Relaxed structures: P63mc AlN(10-10) on P63/mmc AgAlO2(11-20)

4 cells of AlN(10-10) on 1 of AgAlO2(11-20), with [0001] along [1-100]; the film is strained by +0.0% and −1.5% in the plane and +0.5% along its normal. The learned potential PET-MAD placed the film on the substrate, for up to three pairs of terminations. DFT then relaxed up to 6 Å on each side of the interface, with the rest of the substrate held and the rest of the film rigid, and the same atoms of each slab alone.

The interface (26 Ag, 82 Al, 56 N and 52 O atoms), relaxed in r2SCAN+rVV10:
216
Lattice="4.9696 0 0 0 12.2236 0 0 0 50.4" pbc="T T F"
Ag 3.475 3.053 7.193
Ag 1.503 9.163 7.195
O 3.514 0.934 7.255
O 3.511 5.17 7.26
O 1.46 7.045 7.256
O 1.459 11.281 7.262
Al 0.001 6.108 7.558
Al 0.001 12.221 7.559
Al 2.485 6.11 8.614
Al 2.485 12.222 8.613
Ag 0.902 3.055 8.69
Ag 4.072 9.167 8.69
O 0.892 0.98 8.777
O 0.891 5.129 8.777
O 4.079 7.09 8.775
O 4.079 11.242 8.778
Ag 3.35 3.056 10.14
Ag 1.623 9.167 10.14
Al 4.969 0 10.234
O 3.331 0.947 10.158
O 3.33 5.163 10.16
Al 4.969 6.112 10.234
O 1.64 7.058 10.158
O 1.639 11.276 10.159
Al 2.484 0.001 11.587
O 0.833 0.955 11.622
Ag 0.843 3.057 11.595
O 0.832 5.155 11.623
Al 2.485 6.112 11.587
O 4.137 7.067 11.623
Ag 4.129 9.168 11.595
O 4.136 11.268 11.623
Al 0 0 13.042
O 3.313 0.954 13.042
Ag 3.313 3.056 13.042
O 3.313 5.158 13.042
Al 0 6.112 13.042
O 1.657 7.065 13.042
Ag 1.657 9.168 13.042
O 1.657 11.27 13.042
Al 2.485 0 14.476
O 0.828 0.954 14.476
Ag 0.828 3.056 14.476
O 0.828 5.158 14.476
Al 2.485 6.112 14.476
O 4.141 7.065 14.476
Ag 4.141 9.168 14.476
O 4.141 11.27 14.476
Al 0 0 15.911
O 3.313 0.954 15.911
Ag 3.313 3.056 15.911
O 3.313 5.158 15.911
Al 0 6.112 15.911
O 1.657 7.065 15.911
Ag 1.657 9.168 15.911
O 1.657 11.27 15.911
Al 2.485 0 17.346
O 0.828 0.954 17.346
Ag 0.828 3.056 17.346
O 0.828 5.158 17.346
Al 2.485 6.112 17.346
O 4.141 7.065 17.346
Ag 4.141 9.168 17.346
O 4.141 11.27 17.346
Al 0 0 18.78
O 3.313 0.954 18.78
Ag 3.313 3.056 18.78
O 3.313 5.158 18.78
Al 0 6.112 18.78
O 1.657 7.065 18.78
Ag 1.657 9.168 18.78
O 1.657 11.27 18.78
Al 2.483 0.001 20.226
O 0.826 0.956 20.221
Ag 0.857 3.056 20.201
O 0.826 5.156 20.221
Al 2.483 6.111 20.226
O 4.14 7.068 20.226
Ag 4.114 9.168 20.204
O 4.141 11.269 20.226
Ag 1.593 9.169 21.521
Ag 3.385 3.057 21.553
Al 0 0.002 21.678
O 3.313 0.955 21.658
O 3.313 5.159 21.659
Al 0 6.112 21.678
O 1.654 7.064 21.653
O 1.654 11.274 21.653
Al 2.487 0.017 23.122
O 0.817 0.953 23.114
Ag 1.034 3.057 23.066
O 0.816 5.162 23.114
Al 2.486 6.097 23.122
O 4.141 7.041 23.142
Ag 3.924 9.169 23.082
O 4.142 11.297 23.142
Ag 3.634 3.058 24.242
Ag 1.351 9.169 24.168
O 1.74 7.091 24.471
O 1.74 11.248 24.471
Al 4.961 0.015 24.593
O 3.186 1.008 24.558
O 3.186 5.107 24.558
Al 4.961 6.1 24.593
N 0.363 1.398 26.092
Al 2.229 1.439 26.12
N 0.362 4.718 26.093
Al 2.229 4.677 26.12
Al 1.902 7.546 26.237
N 0.007 7.555 26.19
N 0.007 10.785 26.19
Al 1.902 10.793 26.237
N 2.803 3.058 26.939
Al 4.745 3.058 26.885
N 2.526 9.17 26.971
Al 4.43 9.17 26.955
Al 4.551 0.021 27.197
N 2.678 6.122 27.172
Al 4.551 6.095 27.197
N 2.678 12.219 27.172
N 0.233 3.058 28.764
Al 2.137 3.058 28.786
N 0.121 9.17 28.801
Al 2.017 9.17 28.828
N 0.192 0.01 28.939
Al 2.071 0.014 28.92
N 0.192 6.107 28.939
Al 2.071 6.102 28.92
N 2.69 1.558 29.774
Al 4.583 1.563 29.766
N 2.69 4.559 29.774
Al 4.583 4.553 29.766
N 2.647 7.661 29.774
Al 4.542 7.661 29.773
N 2.647 10.679 29.774
Al 4.542 10.68 29.773
N 0.184 1.53 31.559
Al 2.076 1.53 31.564
N 0.184 4.586 31.559
Al 2.076 4.586 31.564
N 0.184 7.642 31.559
Al 2.076 7.642 31.564
N 0.184 10.698 31.559
Al 2.076 10.698 31.564
N 2.668 0.003 32.477
Al 4.561 0.002 32.472
N 2.668 3.059 32.477
Al 4.561 3.058 32.472
N 2.668 6.114 32.477
Al 4.561 6.114 32.472
N 2.668 9.17 32.477
Al 4.561 9.17 32.472
N 0.184 0.002 34.259
Al 2.076 0.002 34.265
N 0.184 3.058 34.259
Al 2.076 3.058 34.265
N 0.184 6.114 34.259
Al 2.076 6.114 34.265
N 0.184 9.17 34.259
Al 2.076 9.17 34.265
N 2.668 1.531 35.178
Al 4.561 1.53 35.172
N 2.668 4.587 35.178
Al 4.561 4.586 35.172
N 2.668 7.642 35.178
Al 4.561 7.642 35.172
N 2.668 10.698 35.178
Al 4.561 10.698 35.172
N 0.184 1.53 36.96
Al 2.076 1.53 36.965
N 0.184 4.586 36.96
Al 2.076 4.586 36.965
N 0.184 7.642 36.96
Al 2.076 7.642 36.965
N 0.184 10.698 36.96
Al 2.076 10.698 36.965
N 2.668 0.003 37.878
Al 4.561 0.002 37.873
N 2.668 3.059 37.878
Al 4.561 3.058 37.873
N 2.668 6.114 37.878
Al 4.561 6.114 37.873
N 2.668 9.17 37.878
Al 4.561 9.17 37.873
N 0.191 0.002 39.662
Al 2.088 0.002 39.672
N 0.191 3.058 39.662
Al 2.088 3.058 39.672
N 0.191 6.114 39.662
Al 2.088 6.113 39.672
N 0.191 9.169 39.662
Al 2.088 9.169 39.672
Al 4.547 1.53 40.53
Al 4.547 4.586 40.53
Al 4.547 7.641 40.53
Al 4.547 10.697 40.53
N 2.668 1.53 40.572
N 2.668 4.586 40.572
N 2.668 7.641 40.572
N 2.668 10.697 40.572
N 0.211 1.529 42.369
Al 2.104 1.529 42.44
N 0.211 4.585 42.369
Al 2.104 4.585 42.44
N 0.211 7.641 42.369
Al 2.104 7.641 42.44
N 0.211 10.697 42.369
Al 2.104 10.697 42.44
Al 4.435 0.002 43.026
Al 4.435 3.057 43.026
Al 4.435 6.113 43.026
Al 4.435 9.169 43.026
N 2.69 0 43.231
N 2.69 3.056 43.231
N 2.69 6.112 43.231
N 2.69 9.168 43.231

The strained slab of P63mc AlN(10-10) alone (56 Al and 56 N atoms), relaxed in r2SCAN+rVV10:
112
Lattice="4.9696 0 0 0 12.2236 0 0 0 30.24" pbc="T T F"
N 0.203 1.531 6.593
N 0.203 4.587 6.593
N 0.203 7.642 6.593
N 0.203 10.698 6.593
Al 1.947 1.531 6.804
Al 1.947 4.587 6.804
Al 1.947 7.643 6.804
Al 1.947 10.698 6.804
Al 4.587 0.003 7.385
Al 4.587 3.059 7.385
Al 4.587 6.115 7.385
Al 4.587 9.17 7.385
N 2.694 0.003 7.469
N 2.694 3.059 7.469
N 2.694 6.115 7.469
N 2.694 9.171 7.469
N 0.182 0.003 9.257
Al 2.062 0.003 9.299
N 0.181 3.059 9.257
Al 2.062 3.059 9.299
N 0.181 6.115 9.257
Al 2.062 6.115 9.299
N 0.181 9.171 9.257
Al 2.062 9.171 9.299
N 2.671 1.531 10.176
Al 4.57 1.531 10.158
N 2.671 4.587 10.176
Al 4.57 4.587 10.158
N 2.671 7.643 10.176
Al 4.57 7.643 10.158
N 2.671 10.699 10.176
Al 4.57 10.699 10.158
N 0.181 1.531 11.96
Al 2.074 1.531 11.966
N 0.181 4.587 11.96
Al 2.074 4.587 11.966
N 0.181 7.643 11.96
Al 2.074 7.643 11.966
N 0.181 10.699 11.96
Al 2.074 10.699 11.966
N 2.665 0.004 12.879
Al 4.558 0.003 12.873
N 2.665 3.059 12.879
Al 4.558 3.059 12.873
N 2.665 6.115 12.879
Al 4.558 6.115 12.873
N 2.665 9.171 12.879
Al 4.558 9.171 12.873
N 0.181 0.003 14.661
Al 2.074 0.003 14.666
N 0.181 3.059 14.661
Al 2.074 3.059 14.666
N 0.181 6.115 14.661
Al 2.074 6.115 14.666
N 0.181 9.171 14.661
Al 2.074 9.171 14.666
N 2.665 1.532 15.579
Al 4.558 1.531 15.574
N 2.665 4.587 15.579
Al 4.558 4.587 15.574
N 2.665 7.643 15.579
Al 4.558 7.643 15.574
N 2.665 10.699 15.579
Al 4.558 10.699 15.574
N 0.181 1.531 17.361
Al 2.074 1.531 17.367
N 0.181 4.587 17.361
Al 2.074 4.587 17.367
N 0.181 7.643 17.361
Al 2.074 7.643 17.367
N 0.181 10.699 17.361
Al 2.074 10.699 17.367
N 2.665 0.004 18.28
Al 4.558 0.003 18.274
N 2.665 3.059 18.28
Al 4.558 3.059 18.274
N 2.665 6.115 18.28
Al 4.558 6.115 18.274
N 2.665 9.171 18.28
Al 4.558 9.171 18.274
N 0.188 0.003 20.063
Al 2.085 0.003 20.073
N 0.188 3.059 20.063
Al 2.085 3.058 20.073
N 0.188 6.114 20.063
Al 2.085 6.114 20.073
N 0.188 9.17 20.063
Al 2.085 9.17 20.073
Al 4.544 1.531 20.931
Al 4.544 4.587 20.931
Al 4.544 7.642 20.931
Al 4.544 10.698 20.931
N 2.665 1.531 20.974
N 2.665 4.587 20.974
N 2.665 7.642 20.974
N 2.665 10.698 20.974
N 0.208 1.53 22.771
Al 2.102 1.53 22.842
N 0.208 4.586 22.771
Al 2.102 4.586 22.842
N 0.208 7.642 22.771
Al 2.102 7.642 22.842
N 0.208 10.698 22.771
Al 2.102 10.698 22.842
Al 4.433 0.002 23.427
Al 4.433 3.058 23.427
Al 4.433 6.114 23.427
Al 4.433 9.17 23.427
N 2.688 0.001 23.633
N 2.688 3.057 23.633
N 2.688 6.113 23.633
N 2.688 9.169 23.633
